Relaxed structures from a DFT study of interstitial C in Si3N4 (P63/m)

They can include metastable forms and reference structures, such as a clean host or a free molecule. Learned potentials proposed many of the starting structures, and made any amorphous part.

A periodic cell (CN96Si72, charge +2), relaxed in HSE06:
169
Lattice="0 -13.173 0 11.4082 -6.5865 0 -3.8027 6.5865 11.6245" pbc="T T T"
N 8.988 -11.251 0.621
N 8.62 -15.407 0.75
Si 5.43 -14.681 0.727
Si 2.489 -14.286 0.749
N 5.219 -12.964 0.72
N 1.379 -11.209 0.731
Si -0.207 -10.522 0.732
Si 7.388 -10.495 0.696
N 0.003 -8.802 0.73
N 4.825 -8.753 0.729
N 7.618 -8.787 0.711
Si 1.592 -8.14 0.743
Si 9.2 -8.109 0.735
Si 6.23 -7.743 0.729
N 1.44 -6.395 0.746
N 9.023 -6.389 0.735
N 3.839 -2.183 0.733
Si 10.008 -14.397 0.756
N 5.227 -4.602 0.751
Si 3.664 -3.89 0.767
N 1.051 -2.094 0.758
Si 9.826 -11.67 2.118
N 0.009 -4.383 2.099
N 10.395 -17.598 2.186
Si 7.812 -15.873 2.204
N 6.244 -15.141 2.186
N 2.432 -13.358 2.199
N 9.993 -13.396 2.167
Si 5.192 -12.014 2.173
Si 2.223 -11.639 2.189
N 3.815 -10.97 2.175
N 6.607 -11.005 2.154
Si 4.021 -9.258 2.181
N 2.428 -8.567 2.189
N 10.034 -8.561 2.184
N 6.208 -6.802 2.183
Si 1.393 -5.42 2.188
Si 8.996 -5.443 2.195
Si 6.033 -5.083 2.199
N 2.797 -4.401 2.176
N 7.616 -4.411 2.235
Si 0.216 -2.661 2.184
Si 5.397 -14.686 3.628
Si 10.018 -14.334 3.635
N 5.22 -12.964 3.625
N 1.374 -11.196 3.636
N 8.995 -11.206 3.581
Si -0.212 -10.501 3.636
Si 7.405 -10.506 3.611
N -0.007 -8.783 3.636
N 4.824 -8.762 3.633
N 7.61 -8.789 3.63
Si 1.586 -8.109 3.634
Si 9.194 -8.108 3.641
Si 6.229 -7.753 3.631
N 1.397 -6.379 3.624
N 5.181 -4.62 3.639
Si 3.596 -3.905 3.635
N 1.02 -2.17 3.633
N 3.807 -2.193 3.636
Si 2.428 -1.148 3.64
N 8.622 -15.368 3.656
N 9.008 -6.381 3.659
Si 5.183 -12.014 5.074
Si 2.208 -11.65 5.085
N 3.798 -10.979 5.081
N 6.591 -11.001 5.065
Si 4.007 -9.266 5.075
N 2.425 -8.554 5.083
N -1.429 -6.794 5.08
N 6.2 -6.798 5.087
Si 1.365 -5.43 5.074
Si 8.979 -5.425 5.103
Si -1.6 -5.064 5.055
Si 5.998 -5.082 5.085
N -0.01 -4.385 5.062
N 2.763 -4.404 5.066
Si 0.206 -2.667 5.085
Si 7.8 -2.673 5.103
N -1.379 -1.952 5.1
N 6.222 -1.973 5.091
N 2.388 -0.199 5.089
N -1.029 2.175 5.097
N 7.588 -4.392 5.206
N 5.211 -12.965 6.53
N 1.365 -11.201 6.542
N 8.972 -11.198 6.512
Si -0.207 -10.49 6.533
Si 7.386 -10.507 6.522
N -0.003 -8.782 6.543
N 4.817 -8.776 6.528
N 7.6 -8.787 6.541
Si 1.594 -8.103 6.532
Si 9.185 -8.119 6.55
Si 6.215 -7.769 6.519
Si -1.367 -7.73 6.534
N 1.39 -6.381 6.524
N 5.123 -4.632 6.52
Si 3.532 -3.885 6.516
N 1.007 -2.164 6.535
N 3.786 -2.185 6.536
Si 5.367 -1.508 6.522
Si 2.404 -1.142 6.537
N 8.618 -15.362 6.568
N 8.981 -6.364 6.584
N 2.673 -4.346 7.941
Si 5.183 -12.022 7.984
N 3.804 -10.989 7.976
N 6.588 -11.01 7.982
Si 4.006 -9.281 7.975
N 2.437 -8.548 7.983
N -1.364 -6.762 7.965
N 6.178 -6.829 7.992
Si 1.326 -5.43 7.968
Si 5.804 -5.166 7.97
Si -1.607 -5.047 7.969
N -0.03 -4.373 7.982
Si 0.213 -2.669 7.988
Si 7.799 -2.519 8.026
N -1.375 -1.957 8
N 6.191 -1.971 7.991
N 2.378 -0.198 7.99
Si -2.324 1.1 8.037
Si 2.219 1.522 7.983
N -1.031 2.203 8.018
N 7.474 -4.38 8.396
Si 7.392 -10.531 9.439
N 0.025 -8.763 9.444
N 4.817 -8.817 9.431
N 7.615 -8.81 9.436
Si 1.625 -8.088 9.44
Si 6.215 -7.83 9.428
Si -1.304 -7.669 9.431
N 1.402 -6.368 9.432
N 4.896 -4.726 9.364
N -2.433 -4.631 9.438
Si 3.417 -3.851 9.411
N 1.018 -2.172 9.446
N 3.778 -2.175 9.445
Si 2.4 -1.126 9.447
N 5.212 0.206 9.446
N 1.407 1.983 9.44
N -2.78 4.592 9.42
Si -2.205 -1.57 9.461
Si 5.363 -1.508 9.452
N -2.352 0.191 9.496
Si -0.148 2.705 9.451
C 7.264 -4.703 9.772
Si 5.727 -5.305 10.737
N -3.44 2.393 10.762
Si 5.188 -12.025 10.906
N 3.811 -10.993 10.907
N 6.593 -11.013 10.899
Si 4.019 -9.285 10.904
N 2.455 -8.541 10.893
N 6.117 -6.927 10.902
N -1.357 -6.77 10.907
Si 1.349 -5.432 10.897
Si -1.594 -5.051 10.899
N -0.012 -4.38 10.891
N 2.716 -4.37 10.897
Si 0.223 -2.675 10.906
N -1.371 -1.979 10.911
N 6.248 -1.976 10.89
N 2.384 -0.201 10.905
Si 2.224 1.52 10.908
N -0.867 2.146 10.923
Si -3.503 4.154 10.906
Si -2.185 1.099 10.958

A periodic cell (CN96Si72, charge +1, net moment 1 μB), relaxed in HSE06:
169
Lattice="0 -13.173 0 11.4082 -6.5865 0 -3.8027 6.5865 11.6245" pbc="T T T"
C 7.156 -4.535 0.324
N 8.612 -15.189 0.743
Si 5.373 -14.702 0.713
Si 10.084 -14.283 0.734
N 5.214 -12.98 0.727
N 8.968 -11.226 0.723
Si -0.134 -10.486 0.728
Si 7.394 -10.52 0.729
N 0.025 -8.772 0.728
N 4.826 -8.807 0.746
N 7.62 -8.803 0.734
Si 1.621 -8.091 0.732
Si 9.212 -8.142 0.713
Si 6.225 -7.806 0.742
N 1.41 -6.367 0.741
N 9.085 -6.405 0.683
N 1.017 -2.173 0.725
N 3.783 -2.199 0.729
Si 2.41 -1.138 0.729
N 1.436 -11.183 0.755
Si 3.398 -3.882 0.781
N 4.761 -4.888 0.865
N 7.471 -4.406 1.785
Si 7.786 -15.748 2.134
Si 9.029 -5.47 2.119
N 10.375 -17.567 2.158
N 6.186 -15.156 2.18
N 2.39 -13.377 2.189
N 10.041 -13.363 2.196
Si 5.189 -12.029 2.185
Si 2.233 -11.654 2.21
Si 9.795 -11.649 2.183
N 3.817 -10.989 2.214
N 6.588 -11.009 2.181
Si 4.015 -9.278 2.198
N 2.439 -8.553 2.191
N 10.034 -8.557 2.176
N 6.203 -6.837 2.195
Si 1.318 -5.433 2.21
Si 5.793 -5.179 2.201
N -0.042 -4.382 2.178
Si 0.214 -2.677 2.184
N 2.622 -4.306 2.261
N 8.611 -15.377 3.597
Si 5.369 -14.688 3.644
Si 10.034 -14.336 3.624
N 5.214 -12.969 3.641
N 8.965 -11.214 3.634
Si -0.21 -10.505 3.638
Si 7.388 -10.508 3.636
N -0.003 -8.794 3.628
N 4.823 -8.776 3.649
N 7.609 -8.792 3.636
Si 1.592 -8.113 3.641
Si 9.193 -8.109 3.62
N 8.984 -6.361 3.592
N 1.002 -2.156 3.638
Si 2.404 -1.142 3.647
N 1.373 -11.208 3.655
Si 6.226 -7.771 3.655
N 1.395 -6.39 3.651
N 5.114 -4.639 3.659
Si 3.525 -3.885 3.666
N 3.785 -2.184 3.652
N 7.588 -4.394 4.98
Si 5.182 -12.017 5.094
Si 2.208 -11.649 5.124
N 3.8 -10.979 5.117
N 6.583 -10.997 5.09
Si 4.012 -9.265 5.1
N 2.426 -8.567 5.091
N -1.422 -6.806 5.075
N 6.2 -6.797 5.086
Si 1.369 -5.436 5.103
Si 8.983 -5.427 5.068
Si -1.595 -5.076 5.077
Si 5.996 -5.079 5.09
N -0.008 -4.391 5.079
N 2.762 -4.404 5.121
Si 0.206 -2.671 5.086
Si 7.8 -2.674 5.067
N 6.221 -1.971 5.082
N -1.375 -1.948 5.075
N 2.389 -0.198 5.102
N -1.017 2.166 5.089
N 8.622 -15.362 6.514
N 5.216 -12.962 6.548
N 8.99 -11.206 6.53
Si 7.407 -10.498 6.532
N -0.001 -8.793 6.535
N 4.828 -8.758 6.544
N 7.616 -8.782 6.534
Si 1.59 -8.118 6.542
Si 9.203 -8.097 6.534
Si -1.38 -7.754 6.528
Si 6.237 -7.742 6.541
N 1.412 -6.395 6.546
N 9.011 -6.37 6.523
N 5.182 -4.61 6.538
N 1.022 -2.173 6.535
Si 5.392 -1.517 6.542
N 1.386 -11.206 6.595
Si -0.202 -10.509 6.555
Si 3.592 -3.906 6.554
N 3.802 -2.189 6.55
Si 2.419 -1.148 6.551
Si 5.206 -12.008 7.996
N 6.612 -10.987 7.995
Si 4.025 -9.249 7.995
N 2.427 -8.575 7.994
N -1.403 -6.803 7.977
N 6.247 -6.771 7.973
Si 1.4 -5.443 7.994
Si -1.554 -5.076 7.966
Si 6.027 -5.055 7.986
N 0.028 -4.403 7.966
N 2.798 -4.42 8.001
N 7.618 -4.384 7.969
Si 0.219 -2.689 7.981
Si 7.824 -2.671 7.979
N -1.355 -1.957 7.981
N 6.233 -1.986 7.98
N 2.397 -0.208 8.018
Si -2.415 1.158 7.987
N -1.008 2.173 8.008
N 3.816 -10.97 8.066
Si 2.219 1.516 8.07
Si 7.491 -10.489 9.41
N 7.646 -8.774 9.436
N 4.852 -8.662 9.405
Si 1.598 -8.115 9.442
Si -1.378 -7.737 9.439
Si 6.292 -7.707 9.425
N 1.423 -6.392 9.448
N -2.344 -4.593 9.415
N 5.183 -4.622 9.439
Si 3.6 -3.92 9.449
N 1.023 -2.214 9.437
Si -2.174 -1.51 9.442
Si 5.405 -1.54 9.434
Si 2.412 -1.191 9.444
N -2.387 0.21 9.442
N 5.279 0.192 9.43
N -2.782 4.42 9.432
N 0.006 -8.779 9.454
N 3.811 -2.201 9.452
Si -0.231 2.687 9.475
N 1.36 1.939 9.554
Si 5.447 -12.056 10.859
N 6.831 -11.078 10.874
Si 4.105 -9.097 10.871
N 2.449 -8.575 10.896
N -1.416 -6.788 10.895
N 6.255 -6.776 10.89
Si 1.392 -5.441 10.898
Si -1.57 -5.064 10.898
Si 6.011 -5.06 10.894
N 0.019 -4.402 10.905
N 2.792 -4.421 10.899
N 7.59 -4.385 10.894
Si 0.224 -2.692 10.901
Si 7.829 -2.678 10.888
N -1.345 -1.953 10.903
N 6.238 -1.99 10.886
N 2.324 -0.292 10.911
Si -2.455 1.153 10.896
N -1.111 2.236 10.895
N 4.28 -10.807 11.001
Si 1.9 1.352 11.099

A periodic cell (CN96Si72, net moment 2 μB), relaxed in HSE06:
169
Lattice="0 -13.173 0 11.4082 -6.5865 0 -3.8027 6.5865 11.6245" pbc="T T T"
Si 5.429 -14.68 0.726
Si 10.002 -14.394 0.749
Si 2.485 -14.284 0.745
N 5.217 -12.958 0.727
N 8.8 -11.327 0.747
N 1.369 -11.22 0.726
Si -0.21 -10.514 0.729
Si 7.304 -10.472 0.739
N 0.003 -8.798 0.729
N 7.601 -8.773 0.722
N 4.816 -8.748 0.724
Si 1.593 -8.126 0.727
Si 9.195 -8.108 0.734
Si 6.22 -7.729 0.728
N 1.462 -6.398 0.716
N 9.019 -6.385 0.735
Si 3.685 -3.902 0.747
N 3.838 -2.184 0.727
N 8.623 -15.423 0.754
N 5.262 -4.587 0.759
N 1.027 -2.023 0.773
Si 9.782 -11.673 2.142
Si 1.376 -5.416 2.146
N -0.026 -4.381 2.1
N 10.399 -17.595 2.185
Si 7.816 -15.874 2.204
N 6.246 -15.138 2.186
N 2.454 -13.352 2.201
N 10.003 -13.397 2.169
Si 5.159 -12.015 2.188
Si 2.21 -11.64 2.185
N 3.792 -10.965 2.174
N 6.518 -10.949 2.203
Si 4.016 -9.255 2.179
N 2.424 -8.57 2.179
N 10.017 -8.572 2.184
N 6.2 -6.796 2.187
Si 9.001 -5.443 2.193
Si 6.044 -5.074 2.21
N 2.792 -4.398 2.157
N 7.625 -4.41 2.225
Si 0.208 -2.655 2.17
N 8.628 -15.354 3.644
Si 5.397 -14.695 3.634
Si 10.027 -14.33 3.631
N 5.213 -12.97 3.635
N 1.369 -11.202 3.635
N 8.964 -11.214 3.609
Si -0.213 -10.497 3.638
Si 7.379 -10.497 3.633
N 0 -8.781 3.632
N 7.6 -8.784 3.638
N 4.816 -8.75 3.631
Si 1.589 -8.099 3.623
Si 9.19 -8.113 3.64
Si 6.224 -7.741 3.64
N 1.399 -6.37 3.602
N 9.023 -6.389 3.645
N 5.178 -4.62 3.642
Si 3.593 -3.914 3.624
N 1.017 -2.168 3.626
N 3.806 -2.199 3.628
Si 2.431 -1.152 3.634
Si 5.182 -12.021 5.087
Si 2.211 -11.653 5.08
N 3.802 -10.977 5.075
N 6.579 -10.997 5.087
Si 4.013 -9.259 5.077
N 2.429 -8.547 5.075
N -1.406 -6.787 5.074
N 6.202 -6.79 5.091
Si 1.371 -5.428 5.061
Si 8.981 -5.433 5.096
Si -1.6 -5.064 5.065
Si 6.004 -5.065 5.107
N -0.008 -4.385 5.059
N 2.773 -4.41 5.062
N 7.6 -4.392 5.099
Si 0.205 -2.668 5.078
Si 7.817 -2.677 5.094
N -1.382 -1.975 5.088
N 6.228 -1.979 5.087
N 2.396 -0.204 5.085
N -1.024 2.178 5.091
N 8.622 -15.33 6.54
N 5.221 -12.979 6.536
N 1.378 -11.202 6.533
N 8.969 -11.208 6.52
Si -0.209 -10.497 6.539
Si 7.391 -10.498 6.534
N 0.003 -8.782 6.532
N 4.826 -8.765 6.526
N 7.608 -8.785 6.538
Si 1.593 -8.102 6.527
Si 9.196 -8.103 6.542
Si -1.373 -7.734 6.527
Si 6.23 -7.743 6.539
N 1.396 -6.379 6.515
Si 3.566 -3.911 6.522
N 1.002 -2.157 6.528
N 3.794 -2.197 6.525
Si 5.385 -1.532 6.536
Si 2.416 -1.157 6.532
N 9.021 -6.376 6.553
N 5.147 -4.637 6.553
N 2.645 -4.315 7.926
Si 5.198 -12.033 7.988
N 3.824 -10.995 7.954
N 6.595 -11.007 7.99
Si 4.015 -9.283 7.968
N 2.442 -8.548 7.976
N -1.357 -6.769 7.965
N 6.224 -6.814 8.001
Si 1.33 -5.424 7.96
Si -1.609 -5.058 7.975
Si 5.967 -5.092 8.033
N -0.035 -4.377 7.982
N 7.588 -4.379 7.963
Si 0.209 -2.67 7.983
Si 7.81 -2.656 7.989
N -1.379 -1.975 7.99
N 6.206 -1.996 7.995
N 2.396 -0.21 7.984
Si -2.424 1.172 8.003
Si 2.241 1.514 7.968
N -1.008 2.191 8.007
N 4.827 -4.862 9.341
Si 7.394 -10.51 9.444
N 0.032 -8.77 9.438
N 4.824 -8.828 9.419
N 7.613 -8.794 9.449
Si 1.624 -8.088 9.435
Si 6.208 -7.799 9.43
Si -1.328 -7.704 9.42
N 1.412 -6.364 9.428
N -2.44 -4.637 9.438
Si 3.441 -3.89 9.399
N 1.014 -2.166 9.44
N 3.794 -2.198 9.448
Si -2.209 -1.526 9.441
Si 2.418 -1.144 9.442
N 5.218 0.192 9.446
N 1.455 1.999 9.417
Si -0.123 2.683 9.424
N -2.789 4.553 9.399
Si 5.392 -1.534 9.452
N -2.341 0.208 9.453
C 7.015 -4.522 10.401
Si 5.554 -5.305 10.84
Si 5.195 -12.031 10.901
N 3.823 -10.993 10.897
N 6.594 -11.011 10.899
Si 4.03 -9.282 10.896
N 2.463 -8.533 10.892
N 6.019 -6.944 10.911
N -1.352 -6.778 10.893
Si 1.343 -5.428 10.894
Si -1.6 -5.063 10.892
N -0.022 -4.38 10.892
N 2.689 -4.349 10.901
Si 0.212 -2.671 10.894
N -1.377 -1.977 10.895
N 6.261 -1.951 10.913
N 2.384 -0.2 10.897
Si -2.133 1.112 10.906
Si 2.234 1.525 10.899
N -0.742 2.078 10.902
N -3.242 2.403 10.921
Si -3.49 4.111 10.904

A periodic cell (CN96Si72, charge +1, net moment 1 μB), relaxed in HSE06:
169
Lattice="0 -13.173 0 11.4082 -6.5865 0 -3.8027 6.5865 11.6245" pbc="T T T"
C 8.925 -6.658 0.22
Si 9.195 -8.526 0.649
N 8.626 -15.342 0.725
Si 5.389 -14.679 0.711
Si 10.034 -14.323 0.725
N 5.188 -12.964 0.704
N 1.343 -11.217 0.728
N 9.02 -11.133 0.716
Si 7.352 -10.589 0.715
Si -0.237 -10.501 0.732
N 7.543 -8.884 0.725
N -0.008 -8.791 0.728
N 4.809 -8.764 0.729
Si 1.595 -8.13 0.738
Si 6.21 -7.764 0.734
N 1.44 -6.405 0.75
N 5.2 -4.605 0.731
Si 3.607 -3.903 0.738
N 1.037 -2.188 0.712
N 3.808 -2.191 0.726
Si 2.428 -1.15 0.721
N 8.813 -6.446 1.395
N 10.392 -17.551 2.237
Si 7.801 -15.776 2.183
N 6.225 -15.1 2.162
N 2.389 -13.375 2.176
N 10.001 -13.368 2.171
Si 5.161 -12.03 2.16
Si 2.201 -11.651 2.18
Si 9.845 -11.642 2.18
N 3.794 -10.977 2.169
N 6.59 -11.05 2.179
Si 4.011 -9.265 2.185
N 2.426 -8.573 2.192
N 10.044 -8.61 2.161
N 6.198 -6.788 2.176
Si 1.411 -5.443 2.189
Si 5.998 -5.063 2.195
N 0.031 -4.402 2.173
N 2.805 -4.412 2.186
Si 0.248 -2.691 2.176
N 7.566 -4.317 2.256
Si 8.953 -5.233 2.555
N 8.637 -15.326 3.629
Si 5.39 -14.686 3.619
Si 10.043 -14.309 3.634
N 5.194 -12.969 3.604
N 1.387 -11.199 3.646
N 8.999 -11.192 3.621
Si 7.413 -10.491 3.609
N 4.835 -8.762 3.627
N 7.622 -8.767 3.601
Si 1.611 -8.097 3.645
Si 9.213 -8.085 3.632
Si 6.233 -7.737 3.635
N 1.434 -6.377 3.641
N 5.181 -4.616 3.649
Si 3.599 -3.906 3.644
N 1.027 -2.167 3.629
N 3.806 -2.192 3.63
Si 2.429 -1.146 3.632
Si -0.173 -10.468 3.684
N 0.016 -8.76 3.651
N 9.051 -6.351 3.833
Si 5.2 -12.005 5.029
Si 2.23 -11.649 5.095
N 3.82 -10.969 5.074
N 6.604 -10.983 5.056
Si 4.031 -9.255 5.085
N 2.448 -8.553 5.091
N -1.39 -6.777 5.083
N 6.211 -6.785 5.085
Si 1.397 -5.424 5.089
Si -1.572 -5.054 5.078
Si 6.033 -5.06 5.096
N 0.019 -4.384 5.079
N 2.795 -4.401 5.093
N 7.633 -4.381 5.125
Si 0.225 -2.669 5.087
Si 7.834 -2.661 5.083
N -1.36 -1.969 5.087
N 6.244 -1.978 5.052
N 2.403 -0.2 5.087
N -0.996 2.212 5.136
Si 9.023 -5.408 5.245
N 5.24 -12.973 6.45
N 8.649 -15.338 6.527
N 9 -11.192 6.527
Si 7.421 -10.481 6.504
N 4.844 -8.757 6.534
N 7.628 -8.768 6.52
Si 1.617 -8.096 6.542
Si -1.358 -7.728 6.535
Si 6.245 -7.734 6.536
N 1.43 -6.375 6.534
N 5.197 -4.611 6.544
Si 3.609 -3.907 6.541
N 1.034 -2.17 6.541
N 3.82 -2.191 6.537
Si 5.413 -1.526 6.5
Si 2.437 -1.152 6.538
N 1.399 -11.195 6.552
Si -0.178 -10.475 6.579
N 0.026 -8.764 6.558
Si 9.224 -8.111 6.551
N 9.051 -6.387 6.636
Si 5.217 -12.009 7.858
N 6.606 -10.976 7.95
N 6.257 -1.988 7.942
N 3.832 -10.978 7.97
Si 4.035 -9.257 7.982
N 2.452 -8.554 7.991
N -1.393 -6.782 7.987
N 6.215 -6.789 7.991
Si 1.394 -5.429 7.982
Si -1.573 -5.059 7.981
Si 6.037 -5.064 7.991
N 0.019 -4.388 7.987
N 2.8 -4.41 7.99
N 7.633 -4.394 8.013
Si 0.232 -2.675 7.994
Si 7.846 -2.679 7.974
N -1.358 -1.99 8.003
N 2.415 -0.208 7.997
Si 2.236 1.517 7.996
N -0.996 2.187 8.021
Si -2.391 1.158 8.06
N 5.255 0.193 9.26
Si 7.422 -10.486 9.406
N 4.837 -8.763 9.443
N 7.617 -8.776 9.437
Si 1.606 -8.104 9.434
Si -1.354 -7.733 9.436
Si 6.236 -7.736 9.441
N 1.399 -6.387 9.425
N -2.418 -4.616 9.432
N 5.197 -4.623 9.443
Si 3.609 -3.927 9.44
Si 5.422 -1.544 9.385
Si 2.444 -1.163 9.445
N -2.744 4.403 9.423
N 0.022 -8.781 9.455
N 1.035 -2.174 9.455
N 3.826 -2.204 9.452
Si -2.193 -1.533 9.451
N -2.353 0.189 9.483
N 1.395 1.963 9.451
Si -0.187 2.68 9.465
Si 5.177 -11.926 10.594
N 6.274 -2.124 10.808
N 3.804 -10.96 10.871
N 6.593 -10.999 10.862
Si 4.016 -9.231 10.893
N 2.437 -8.54 10.893
N -1.407 -6.789 10.893
N 6.197 -6.791 10.9
Si 1.357 -5.446 10.872
Si -1.602 -5.066 10.896
Si 6.049 -5.066 10.884
N 2.786 -4.466 10.873
N -0.009 -4.392 10.892
N 7.654 -4.434 10.906
Si 0.21 -2.682 10.897
N -1.377 -1.993 10.908
N 2.442 -0.213 10.912
Si -2.376 1.123 10.929
Si 2.216 1.514 10.903
N -0.994 2.171 10.915
Si -3.512 3.854 10.865

A periodic cell (CN96Si72, net moment 2 μB), relaxed in HSE06:
169
Lattice="0 -13.173 0 11.4082 -6.5865 0 -3.8027 6.5865 11.6245" pbc="T T T"
N 8.615 -15.341 0.725
Si 5.385 -14.694 0.724
Si 10.024 -14.326 0.726
N 5.202 -12.97 0.722
N 8.977 -11.207 0.725
N 1.389 -11.147 0.726
Si -0.22 -10.488 0.726
Si 7.374 -10.539 0.723
N -0.003 -8.771 0.726
N 4.806 -8.761 0.726
N 7.566 -8.822 0.724
Si 9.18 -8.264 0.725
Si 1.591 -8.116 0.728
Si 6.209 -7.754 0.725
N 10.709 -6.48 0.726
N 1.425 -6.391 0.729
C 9.317 -6.404 0.726
N 5.173 -4.619 0.726
Si 3.586 -3.907 0.728
N 1.033 -2.227 0.726
N 3.794 -2.192 0.727
Si 2.402 -1.157 0.726
N 10.368 -17.499 2.21
Si 7.812 -15.838 2.179
N 6.224 -15.143 2.176
N 2.38 -13.374 2.176
N 9.992 -13.381 2.18
Si 5.17 -12.027 2.177
Si 9.817 -11.656 2.182
Si 2.199 -11.645 2.176
N 3.797 -10.98 2.182
N 6.58 -11.018 2.181
Si 4.006 -9.265 2.182
N 10.009 -8.667 2.201
N 2.426 -8.558 2.185
N 6.22 -6.794 2.171
Si 1.391 -5.445 2.18
Si 6.006 -5.069 2.179
N 0.007 -4.418 2.181
N 2.787 -4.415 2.181
N 7.594 -4.387 2.186
Si 0.219 -2.706 2.182
Si 8.994 -5.384 2.252
N 8.619 -15.341 3.634
Si 5.389 -14.697 3.63
Si 10.025 -14.322 3.636
N 5.202 -12.974 3.629
N 1.37 -11.196 3.635
N 8.975 -11.214 3.633
Si 7.394 -10.504 3.627
N 4.822 -8.759 3.629
N 7.604 -8.786 3.628
Si 1.598 -8.101 3.639
Si 9.2 -8.12 3.635
Si 6.228 -7.744 3.631
N 1.422 -6.38 3.637
N 5.174 -4.622 3.632
Si 3.589 -3.912 3.634
N 1.016 -2.179 3.631
N 3.797 -2.196 3.631
Si 2.416 -1.152 3.628
Si -0.206 -10.47 3.651
N 0.006 -8.761 3.653
N 9.035 -6.384 3.664
Si 5.181 -12.019 5.075
Si 2.209 -11.651 5.085
N 3.802 -10.977 5.083
N 6.584 -10.997 5.078
Si 4.016 -9.261 5.085
N 2.432 -8.557 5.09
N -1.411 -6.79 5.09
N 6.199 -6.792 5.081
Si 1.381 -5.43 5.086
Si 8.996 -5.431 5.111
Si -1.593 -5.066 5.086
Si 6.016 -5.066 5.085
N -0.001 -4.392 5.085
N 2.782 -4.409 5.087
N 7.61 -4.393 5.088
Si 0.211 -2.676 5.086
Si 7.817 -2.675 5.086
N -1.374 -1.974 5.091
N 6.228 -1.977 5.08
N 2.389 -0.204 5.083
N -1.018 2.187 5.098
N 8.623 -15.347 6.539
N 5.215 -12.97 6.522
N 1.376 -11.201 6.542
N 8.979 -11.2 6.537
Si -0.208 -10.493 6.549
Si 7.396 -10.494 6.527
N 0.001 -8.778 6.547
N 4.824 -8.761 6.537
N 7.608 -8.779 6.529
Si 1.593 -8.106 6.54
Si 9.2 -8.107 6.542
Si -1.381 -7.739 6.542
Si 6.227 -7.74 6.535
N 1.409 -6.381 6.537
N 5.177 -4.615 6.535
Si 3.591 -3.911 6.538
N 1.021 -2.176 6.538
N 3.802 -2.195 6.537
Si 5.394 -1.523 6.532
Si 2.422 -1.154 6.536
N 9.02 -6.381 6.555
Si 5.193 -12.018 7.966
N 3.808 -10.979 7.989
N 6.587 -10.986 7.978
Si 4.015 -9.261 7.989
N 2.427 -8.56 7.992
N -1.415 -6.79 7.995
N 6.195 -6.789 7.986
Si 1.377 -5.433 7.989
Si -1.595 -5.064 7.992
Si 6.012 -5.066 7.989
N -0.001 -4.391 7.99
N 2.781 -4.412 7.989
N 7.605 -4.391 7.994
Si 0.214 -2.676 7.991
Si 7.815 -2.675 7.991
N -1.37 -1.972 7.992
N 6.229 -1.975 7.983
N 2.396 -0.206 7.992
Si -2.42 1.158 8.002
Si 2.214 1.52 7.992
N -1.019 2.18 7.997
Si 7.399 -10.47 9.425
N -0.005 -8.782 9.449
N 4.817 -8.754 9.441
N 7.611 -8.761 9.423
Si 1.587 -8.109 9.442
Si -1.387 -7.739 9.45
Si 6.222 -7.735 9.44
N 1.4 -6.386 9.438
N -2.434 -4.61 9.442
N 5.172 -4.628 9.44
Si 3.59 -3.919 9.442
N 1.019 -2.173 9.447
N 3.8 -2.201 9.443
Si -2.204 -1.515 9.442
Si 5.396 -1.534 9.44
Si 2.425 -1.158 9.443
N -2.38 0.206 9.448
N 5.232 0.202 9.412
N 1.372 1.965 9.445
Si -0.213 2.675 9.449
N -2.787 4.408 9.446
Si 5.191 -11.97 10.824
N 3.791 -10.973 10.89
N 6.565 -10.913 10.866
Si 4.01 -9.251 10.896
N 2.422 -8.556 10.896
N -1.423 -6.788 10.902
N 6.189 -6.794 10.896
Si 1.367 -5.44 10.891
Si -1.604 -5.059 10.901
Si 6.014 -5.07 10.893
N -0.006 -4.393 10.892
N 2.777 -4.432 10.889
N 7.613 -4.417 10.897
Si 0.204 -2.679 10.894
Si 7.824 -2.706 10.894
N 6.205 -2.081 10.874
N -1.376 -1.971 10.895
N 2.417 -0.208 10.904
Si -2.412 1.142 10.904
Si 2.204 1.518 10.898
N -1.016 2.172 10.9
